Relaxed surfaces of N2Ti2GeSc (R-3m)

Miller indices refer to the conventional cell with roughly a = 3.1 Å, c = 54.0 Å. A slab's termination, or an adsorbate's site, needn't be the most stable one. Unless it was free, the lattice is the bulk crystal's, which may come from another functional.

A (10-14) slab (8 Ge, 16 N, 8 Sc and 16 Ti atoms), relaxed in r2SCAN:
48
Lattice="3.0744 0 0 0 18.3645 0 0 0 27.4535" pbc="T T F"
Ge 0 1.775 7.62
Ti 1.537 3.905 8.178
N 0 5.172 8.542
Ti 1.537 0.014 8.966
Sc 1.537 6.685 9.188
N 0 8.139 9.732
N 0 17.321 9.828
Ge 1.537 2.295 10.194
Sc 1.537 9.528 10.388
Ti 0 4.476 10.615
Ti 1.537 16.451 10.915
N 0 11.092 11.037
N 1.537 5.753 11.175
Ti 0 0.425 11.424
Ti 1.537 12.284 11.69
Sc 0 7.206 11.798
Ge 0 14.481 11.944
N 1.537 8.68 12.377
N 1.537 17.825 12.458
Ge 0 2.812 12.722
Sc 0 10.098 13.042
Ti 1.537 4.942 13.164
Ti 0 16.875 13.518
N 1.537 11.61 13.603
Ti 1.537 0.974 13.935
N 0 6.24 13.85
Ti 0 12.908 14.29
Sc 1.537 7.751 14.411
Ge 1.537 15.038 14.732
N 0 0.025 14.996
N 0 9.17 15.077
Ge 1.537 3.369 15.51
Sc 1.537 10.644 15.655
Ti 0 5.566 15.763
Ti 1.537 17.425 16.03
N 0 12.097 16.279
N 1.537 6.758 16.417
Ti 0 1.398 16.539
Ti 1.537 13.374 16.839
Sc 0 8.322 17.065
Ge 0 15.555 17.259
N 1.537 0.529 17.626
N 1.537 9.71 17.722
Sc 0 11.165 18.265
Ti 0 17.836 18.488
N 1.537 12.678 18.912
Ti 0 13.945 19.275
Ge 1.537 16.075 19.834

A (10-17) slab (10 Ge, 20 N, 10 Sc and 20 Ti atoms), relaxed in r2SCAN with the first 25 atoms held:
60
Lattice="3.0744 0 0 -1.5372 19.0591 0 0 0 28.8947" pbc="T T F"
Sc 1.537 7.575 12.019
N 0 9.096 12.434
Ti 1.537 17.41 12.384
Ti 1.537 0.781 12.484
Sc 1.537 10.616 12.849
N 0 12.192 13.244
Ge 1.537 3.305 13.492
N 0 0 13.692
Ti 0 5.509 13.671
Ti 1.537 13.55 13.714
Ge 0 15.754 13.893
N 1.537 6.867 14.141
Sc 0 8.443 14.536
Ti 0 18.278 14.901
Ti 0 1.649 15.001
N 1.537 9.963 14.951
Sc 0 11.484 15.366
N 1.537 13.06 15.761
Ge 0 4.173 16.009
N 1.537 0.868 16.21
Ti 1.537 6.377 16.188
Ti 0 14.418 16.232
Ge 1.537 16.622 16.41
N 0 7.735 16.658
Sc 1.537 9.311 17.054
Ti 0 18.22 7.743
Ge 1.537 1.629 8.109
N 1.537 17.343 8.697
Ti 0 3.797 8.88
N 1.537 5.088 9.06
Sc 0 6.681 9.513
N 1.537 8.205 9.859
Ti 0 16.631 9.915
Ti 0 0.03 10.009
Sc 0 9.674 10.323
N 1.537 11.318 10.744
Ge 0 2.44 11.01
Ti 1.537 4.674 11.209
Ti 0 12.593 11.229
Ge 1.537 14.808 11.201
N 0 18.218 11.2
N 0 6.029 11.603
Ti 0 0.075 17.337
N 0 10.811 17.536
Ti 1.537 2.52 17.614
Sc 1.537 12.347 17.897
N 0 13.885 18.314
Ge 1.537 5.045 18.623
N 0 1.714 18.739
Ti 0 7.32 18.659
Ti 1.537 15.232 18.695
Ge 0 17.455 18.832
N 1.537 8.557 19.164
Sc 0 10.236 19.604
Ti 1.537 0.805 19.752
N 1.537 11.699 20.066
Sc 0 13.227 20.408
N 1.537 14.809 20.843
Ti 0 16.119 21.03
Ge 1.537 18.306 21.326

A (1 0 -1 10) slab (10 Ge, 20 N, 10 Sc and 20 Ti atoms), relaxed in r2SCAN:
60
Lattice="3.0744 0 0 0 20.0853 0 0 0 27.0473" pbc="T T F"
Ti 0 17.33 7.684
Ge 0 19.818 7.791
Ti 1.537 1.971 8.278
N 0 3.274 8.291
Sc 1.537 4.911 8.527
N 0 6.476 8.665
N 1.537 16.619 8.752
Sc 1.537 7.991 8.939
N 0 9.714 9.173
Ge 0 13.282 9.27
Ti 1.537 11.005 9.529
Ti 1.537 18.46 9.882
Ti 0 15.951 9.985
Ti 0 3.139 10.479
Ge 1.537 0.901 10.571
N 1.537 4.535 10.687
Sc 0 6.109 10.89
N 1.537 7.682 11.065
N 0 17.751 11.139
Sc 0 9.211 11.368
N 1.537 10.83 11.546
Ge 1.537 14.436 11.675
Ti 0 12.246 11.887
Ti 0 19.54 12.253
Ti 1.537 17.123 12.414
Ti 1.537 4.304 12.805
Ge 0 2.089 12.938
N 0 5.7 13.105
Sc 1.537 7.303 13.294
N 0 8.866 13.524
N 1.537 18.909 13.524
Sc 1.537 10.429 13.753
N 0 12.032 13.942
Ge 0 15.643 14.109
Ti 1.537 13.428 14.243
Ti 1.537 0.609 14.634
Ti 0 18.278 14.795
Ti 0 5.487 15.161
Ge 1.537 3.296 15.373
N 1.537 6.902 15.501
Sc 0 8.521 15.679
N 0 20.067 15.908
N 1.537 10.051 15.982
Sc 0 11.624 16.158
N 1.537 13.198 16.36
Ge 1.537 16.832 16.476
Ti 0 14.593 16.568
Ti 0 1.781 17.063
Ti 1.537 19.358 17.165
Ti 1.537 6.727 17.518
Ge 0 4.45 17.777
N 0 8.018 17.874
Sc 1.537 9.742 18.108
N 1.537 1.114 18.295
N 0 11.256 18.383
Sc 1.537 12.821 18.521
N 0 14.458 18.756
Ti 1.537 15.761 18.769
Ge 0 18 19.256
Ti 0 0.402 19.363

A (10-11) slab (8 Ge, 16 N, 8 Sc and 16 Ti atoms), relaxed in r2SCAN with the first 24 atoms held:
48
Lattice="3.0744 0 0 -1.5372 18.04 0 0 0 28.6102" pbc="T T F"
N 1.537 6.469 11.727
N 1.537 0.131 12.039
N 0 11.833 12.351
Sc 0 7.872 12.546
Ge 0 3.361 12.769
Ti 1.537 17.083 12.981
Ti 1.537 13.006 13.182
N 1.537 9.216 13.369
Ti 1.537 5.427 13.555
Ti 1.537 1.35 13.756
Ge 0 15.072 13.969
Sc 0 10.561 14.191
N 0 6.6 14.386
N 0 0.262 14.698
N 1.537 11.964 15.011
Sc 1.537 8.003 15.206
Ge 1.537 3.492 15.428
Ti 0 17.214 15.641
Ti 0 13.137 15.842
N 0 9.347 16.028
Ti 0 5.558 16.215
Ti 0 1.48 16.416
Ge 1.537 15.203 16.628
Sc 1.537 10.692 16.851
Ge 0 3.089 7.594
Ti 1.537 5.126 8.471
Ti 1.537 1.141 8.668
N 0 6.323 9.026
N 1.537 18.009 9.39
Sc 1.537 7.729 9.903
Ge 1.537 3.224 10.194
Ti 0 17.002 10.362
N 0 9.085 10.655
Ti 0 5.307 10.965
Ti 0 1.213 11.167
Ge 1.537 14.917 11.243
Sc 1.537 10.408 11.504
N 1.537 6.69 17.037
N 1.537 0.466 17.386
N 0 12.072 17.678
Sc 0 8.155 17.874
Ti 1.537 17.329 18.072
Ti 1.537 13.311 18.421
N 1.537 9.475 18.745
Sc 0 10.814 19.467
Ge 0 15.53 19.563
N 1.537 12.252 20.395
Ti 0 13.384 20.831

A (10-14) slab (8 Ge, 16 N, 8 Sc and 16 Ti atoms), relaxed in RPBE:
48
Lattice="3.1064 0 0 0 18.6103 0 0 0 27.5872" pbc="T T F"
Ge 0 1.81 7.615
Ti 1.553 3.985 8.188
N 0 5.258 8.542
Ti 1.553 0.014 8.987
Sc 1.553 6.783 9.215
N 0 8.258 9.746
N 0 17.555 9.849
Ge 1.553 2.334 10.216
Sc 1.553 9.644 10.424
Ti 0 4.552 10.65
Ti 1.553 16.691 10.956
N 0 11.245 11.067
N 1.553 5.837 11.219
Ti 0 0.434 11.468
Ti 1.553 12.427 11.738
Sc 0 7.309 11.847
Ge 0 14.674 11.998
N 1.553 8.797 12.428
N 1.553 18.075 12.512
Ge 0 2.86 12.791
Sc 0 10.228 13.103
Ti 1.553 5.032 13.225
Ti 0 17.114 13.58
N 1.553 11.754 13.669
N 0 6.338 13.918
Ti 1.553 0.978 14.007
Ti 0 13.06 14.362
Sc 1.553 7.864 14.485
Ge 1.553 15.231 14.797
N 0 0.017 15.075
N 0 9.295 15.159
Ge 1.553 3.418 15.589
Sc 1.553 10.783 15.74
Ti 0 5.665 15.849
Ti 1.553 17.658 16.119
N 0 12.255 16.368
N 1.553 6.847 16.52
Ti 0 1.401 16.631
Ti 1.553 13.54 16.937
Sc 0 8.447 17.164
Ge 0 15.758 17.371
N 1.553 0.537 17.738
N 1.553 9.834 17.841
Sc 0 11.309 18.372
Ti 0 18.078 18.601
N 1.553 12.834 19.046
Ti 0 14.107 19.399
Ge 1.553 16.281 19.972

A (10-14) slab with H added as an adsorbate (16 Ge, 1 H, 32 N, 16 Sc and 32 Ti atoms), relaxed in RPBE with the first 48 atoms held:
97
Lattice="6.2128 0 0 0 18.6103 0 0 0 27.5872" pbc="T T F"
Ge 0 1.81 6.365
Ge 3.106 1.81 6.365
Ti 1.553 3.985 6.938
Ti 4.66 3.985 6.938
N 0 5.258 7.292
N 3.106 5.258 7.292
Ti 1.553 0.014 7.737
Ti 4.66 0.014 7.737
Sc 1.553 6.783 7.965
Sc 4.66 6.783 7.965
N 0 8.258 8.496
N 3.106 8.258 8.496
N 0 17.555 8.599
N 3.106 17.555 8.599
Ge 1.553 2.334 8.966
Ge 4.66 2.334 8.966
Sc 1.553 9.644 9.174
Sc 4.66 9.644 9.174
Ti 0 4.552 9.4
Ti 3.106 4.552 9.4
Ti 1.553 16.691 9.706
Ti 4.66 16.691 9.706
N 0 11.245 9.817
N 3.106 11.245 9.817
N 1.553 5.837 9.969
N 4.66 5.837 9.969
Ti 0 0.434 10.218
Ti 3.106 0.434 10.218
Ti 1.553 12.427 10.488
Ti 4.66 12.427 10.488
Sc 0 7.309 10.597
Sc 3.106 7.309 10.597
Ge 0 14.674 10.748
Ge 3.106 14.674 10.748
N 1.553 8.797 11.178
N 4.66 8.797 11.178
N 1.553 18.075 11.262
N 4.66 18.075 11.262
Ge 0 2.86 11.541
Ge 3.106 2.86 11.541
Sc 0 10.228 11.853
Sc 3.106 10.228 11.853
Ti 1.553 5.032 11.975
Ti 4.66 5.032 11.975
Ti 0 17.114 12.33
Ti 3.106 17.114 12.33
N 1.553 11.754 12.419
N 4.66 11.754 12.419
N 0 6.339 12.673
N 3.106 6.339 12.673
Ti 1.553 0.978 12.763
Ti 4.66 0.982 12.759
Ti -0.001 13.058 13.102
Ti 3.107 13.058 13.102
Sc 1.553 7.869 13.239
Sc 4.66 7.868 13.239
Ge 4.66 15.223 13.518
Ge 1.553 15.236 13.571
N 0.002 0.016 13.824
N 3.104 0.016 13.824
N 0 9.298 13.912
N 3.106 9.298 13.912
Ge 1.553 3.414 14.362
Ge 4.66 3.415 14.355
Sc 1.553 10.791 14.493
Sc 4.66 10.784 14.493
Ti 0 5.674 14.608
Ti 3.106 5.674 14.608
Ti 4.66 17.658 14.849
Ti 1.553 17.644 14.87
N 0.001 12.262 15.109
N 3.105 12.262 15.109
N 1.553 6.853 15.274
N 4.66 6.852 15.274
Ti 3.108 1.378 15.401
Ti 6.212 1.378 15.401
Ti 4.66 13.537 15.661
Ti 1.553 13.557 15.689
Sc 0 8.465 15.923
Sc 3.106 8.465 15.923
Ge 3.126 15.755 16.091
Ge 6.194 15.755 16.091
N 1.553 0.488 16.493
N 4.66 0.503 16.502
N 1.553 9.854 16.597
N 4.66 9.854 16.594
Sc 3.109 11.341 17.124
Sc 6.21 11.341 17.124
Ti 0.005 18.019 17.356
Ti 3.101 18.019 17.356
N 1.553 12.887 17.77
N 4.66 12.874 17.802
Ti 0.004 14.163 18.123
Ti 3.102 14.163 18.123
Ge 4.66 16.283 18.72
Ge 1.553 16.372 19.115
H 1.553 16.714 20.659

A (10-14) slab with H added as an adsorbate (16 Ge, 1 H, 32 N, 16 Sc and 32 Ti atoms), relaxed in RPBE with the first 48 atoms held:
97
Lattice="6.2128 0 0 0 18.6103 0 0 0 27.5872" pbc="T T F"
Ge 0 1.81 6.365
Ge 3.106 1.81 6.365
Ti 1.553 3.985 6.938
Ti 4.66 3.985 6.938
N 0 5.258 7.292
N 3.106 5.258 7.292
Ti 1.553 0.014 7.737
Ti 4.66 0.014 7.737
Sc 1.553 6.783 7.965
Sc 4.66 6.783 7.965
N 0 8.258 8.496
N 3.106 8.258 8.496
N 0 17.555 8.599
N 3.106 17.555 8.599
Ge 1.553 2.334 8.966
Ge 4.66 2.334 8.966
Sc 1.553 9.644 9.174
Sc 4.66 9.644 9.174
Ti 0 4.552 9.4
Ti 3.106 4.552 9.4
Ti 1.553 16.691 9.706
Ti 4.66 16.691 9.706
N 0 11.245 9.817
N 3.106 11.245 9.817
N 1.553 5.837 9.969
N 4.66 5.837 9.969
Ti 0 0.434 10.218
Ti 3.106 0.434 10.218
Ti 1.553 12.427 10.488
Ti 4.66 12.427 10.488
Sc 0 7.309 10.597
Sc 3.106 7.309 10.597
Ge 0 14.674 10.748
Ge 3.106 14.674 10.748
N 1.553 8.797 11.178
N 4.66 8.797 11.178
N 1.553 18.075 11.262
N 4.66 18.075 11.262
Ge 0 2.86 11.541
Ge 3.106 2.86 11.541
Sc 0 10.228 11.853
Sc 3.106 10.228 11.853
Ti 1.553 5.032 11.975
Ti 4.66 5.032 11.975
Ti 0 17.114 12.33
Ti 3.106 17.114 12.33
N 1.553 11.754 12.419
N 4.66 11.754 12.419
N 0 6.34 12.666
N 3.106 6.341 12.666
Ti 1.556 0.972 12.764
Ti 4.657 0.972 12.764
Ti 0 13.065 13.115
Ti 3.106 13.06 13.111
Sc 1.553 7.866 13.234
Sc 4.66 7.866 13.234
Ge 1.548 15.234 13.562
Ge 4.665 15.234 13.562
N 0 0.011 13.833
N 3.106 0.002 13.829
N 0 9.297 13.908
N 3.106 9.296 13.909
Ge 1.556 3.418 14.329
Ge 4.657 3.418 14.329
Sc 1.554 10.785 14.49
Sc 4.659 10.785 14.49
Ti 0 5.667 14.597
Ti 3.106 5.668 14.597
Ti 1.55 17.655 14.88
Ti 4.663 17.655 14.88
N 0 12.256 15.116
N 3.106 12.261 15.118
N 1.553 6.846 15.266
N 4.66 6.846 15.266
Ti 0 1.413 15.375
Ti 3.106 1.398 15.379
Ti 1.552 13.547 15.69
Ti 4.661 13.547 15.69
Sc 0 8.445 15.912
Sc 3.106 8.449 15.915
Ge 3.106 15.763 16.104
Ge 0 15.809 16.218
N 1.564 0.542 16.467
N 4.649 0.542 16.467
N 1.553 9.835 16.588
N 4.66 9.835 16.588
Sc 0 11.295 17.114
Sc 3.106 11.316 17.126
Ti 3.106 18.046 17.343
Ti 0 18.293 17.52
N 1.559 12.831 17.798
N 4.653 12.831 17.798
Ti 3.106 14.14 18.125
Ti 0 14.054 18.17
Ge 1.442 16.287 18.729
Ge 4.77 16.287 18.729
H 0 0.823 18.863

A (10-14) slab with H added as an adsorbate (16 Ge, 1 H, 32 N, 16 Sc and 32 Ti atoms), relaxed in RPBE with the first 48 atoms held:
97
Lattice="6.2128 0 0 0 18.6103 0 0 0 27.5872" pbc="T T F"
Ge 0 1.81 6.365
Ge 3.106 1.81 6.365
Ti 1.553 3.985 6.938
Ti 4.66 3.985 6.938
N 0 5.258 7.292
N 3.106 5.258 7.292
Ti 1.553 0.014 7.737
Ti 4.66 0.014 7.737
Sc 1.553 6.783 7.965
Sc 4.66 6.783 7.965
N 0 8.258 8.496
N 3.106 8.258 8.496
N 0 17.555 8.599
N 3.106 17.555 8.599
Ge 1.553 2.334 8.966
Ge 4.66 2.334 8.966
Sc 1.553 9.644 9.174
Sc 4.66 9.644 9.174
Ti 0 4.552 9.4
Ti 3.106 4.552 9.4
Ti 1.553 16.691 9.706
Ti 4.66 16.691 9.706
N 0 11.245 9.817
N 3.106 11.245 9.817
N 1.553 5.837 9.969
N 4.66 5.837 9.969
Ti 0 0.434 10.218
Ti 3.106 0.434 10.218
Ti 1.553 12.427 10.488
Ti 4.66 12.427 10.488
Sc 0 7.309 10.597
Sc 3.106 7.309 10.597
Ge 0 14.674 10.748
Ge 3.106 14.674 10.748
N 1.553 8.797 11.178
N 4.66 8.797 11.178
N 1.553 18.075 11.262
N 4.66 18.075 11.262
Ge 0 2.86 11.541
Ge 3.106 2.86 11.541
Sc 0 10.228 11.853
Sc 3.106 10.228 11.853
Ti 1.553 5.032 11.975
Ti 4.66 5.032 11.975
Ti 0 17.114 12.33
Ti 3.106 17.114 12.33
N 1.553 11.754 12.419
N 4.66 11.754 12.419
N 0 6.342 12.666
N 3.106 6.342 12.666
Ti 1.553 0.97 12.755
Ti 4.66 0.968 12.762
Ti 0.001 13.065 13.119
Ti 3.106 13.065 13.119
Sc 1.553 7.868 13.233
Sc 4.66 7.867 13.233
Ge 4.659 15.234 13.55
Ge 1.553 15.235 13.559
N 3.109 -0.002 13.837
N 6.21 18.608 13.837
N 0 9.299 13.907
N 3.106 9.299 13.907
Ge 1.552 3.416 14.321
Ge 4.66 3.421 14.328
Sc 1.553 10.791 14.49
Sc 4.66 10.792 14.488
Ti 0.001 5.667 14.595
Ti 3.106 5.667 14.595
Ti 1.553 17.657 14.889
Ti 4.659 17.668 14.901
N 0.001 12.268 15.118
N 3.106 12.268 15.118
N 1.553 6.847 15.266
N 4.66 6.849 15.266
Ti 3.116 1.4 15.364
Ti 6.201 1.399 15.366
Ti 1.554 13.563 15.697
Ti 4.66 13.564 15.696
Sc 0 8.446 15.908
Sc 3.107 8.445 15.908
Ge 3.119 15.811 16.205
Ge 6.201 15.81 16.198
N 1.552 0.569 16.374
N 4.659 0.542 16.523
N 1.554 9.833 16.588
N 4.66 9.835 16.583
Sc 0.001 11.301 17.115
Sc 3.107 11.299 17.113
Ti 0.094 18.197 17.493
Ti 3.01 18.207 17.494
N 1.553 12.825 17.797
N 4.662 12.806 17.811
Ti 3.12 14.064 18.164
Ti 6.201 14.076 18.159
H 1.548 0.175 18.685
Ge 1.569 16.194 18.697
Ge 4.644 16.306 18.753

A (10-14) slab (16 Ge, 32 N, 16 Sc and 32 Ti atoms), relaxed in RPBE with the first 48 atoms held:
96
Lattice="6.2128 0 0 0 18.6103 0 0 0 27.5872" pbc="T T F"
Ge 0 1.81 6.365
Ge 3.106 1.81 6.365
Ti 1.553 3.985 6.938
Ti 4.66 3.985 6.938
N 0 5.258 7.292
N 3.106 5.258 7.292
Ti 1.553 0.014 7.737
Ti 4.66 0.014 7.737
Sc 1.553 6.783 7.965
Sc 4.66 6.783 7.965
N 0 8.258 8.496
N 3.106 8.258 8.496
N 0 17.555 8.599
N 3.106 17.555 8.599
Ge 1.553 2.334 8.966
Ge 4.66 2.334 8.966
Sc 1.553 9.644 9.174
Sc 4.66 9.644 9.174
Ti 0 4.552 9.4
Ti 3.106 4.552 9.4
Ti 1.553 16.691 9.706
Ti 4.66 16.691 9.706
N 0 11.245 9.817
N 3.106 11.245 9.817
N 1.553 5.837 9.969
N 4.66 5.837 9.969
Ti 0 0.434 10.218
Ti 3.106 0.434 10.218
Ti 1.553 12.427 10.488
Ti 4.66 12.427 10.488
Sc 0 7.309 10.597
Sc 3.106 7.309 10.597
Ge 0 14.674 10.748
Ge 3.106 14.674 10.748
N 1.553 8.797 11.178
N 4.66 8.797 11.178
N 1.553 18.075 11.262
N 4.66 18.075 11.262
Ge 0 2.86 11.541
Ge 3.106 2.86 11.541
Sc 0 10.228 11.853
Sc 3.106 10.228 11.853
Ti 1.553 5.032 11.975
Ti 4.66 5.032 11.975
Ti 0 17.114 12.33
Ti 3.106 17.114 12.33
N 1.553 11.754 12.419
N 4.66 11.754 12.419
N 0 6.34 12.67
N 3.106 6.34 12.67
Ti 1.553 0.976 12.761
Ti 4.66 0.977 12.761
Ti 0 13.062 13.108
Ti 3.106 13.062 13.108
Sc 1.553 7.866 13.236
Sc 4.66 7.866 13.236
Ge 1.553 15.232 13.545
Ge 4.66 15.233 13.548
N 0 0.015 13.829
N 3.107 0.015 13.829
N 0 9.298 13.91
N 3.106 9.298 13.91
Ge 1.553 3.418 14.348
Ge 4.66 3.419 14.348
Sc 1.553 10.787 14.491
Sc 4.66 10.786 14.491
Ti 0.001 5.669 14.602
Ti 3.106 5.669 14.602
Ti 1.553 17.655 14.871
Ti 4.66 17.656 14.873
N 0 12.259 15.118
N 3.107 12.259 15.118
N 1.553 6.851 15.27
N 4.66 6.851 15.271
Ti 0 1.396 15.391
Ti 3.107 1.396 15.391
Ti 1.553 13.547 15.683
Ti 4.66 13.547 15.685
Sc 0 8.452 15.916
Sc 3.106 8.452 15.916
Ge 0.002 15.76 16.126
Ge 3.104 15.76 16.126
N 1.553 0.528 16.495
N 4.66 0.527 16.497
N 1.553 9.841 16.594
N 4.66 9.84 16.594
Sc 0 11.315 17.123
Sc 3.106 11.315 17.123
Ti 0.001 18.073 17.361
Ti 3.106 18.073 17.361
N 1.553 12.843 17.794
N 4.66 12.844 17.797
Ti 0.001 14.115 18.151
Ti 3.106 14.115 18.151
Ge 1.553 16.284 18.741
Ge 4.66 16.285 18.744
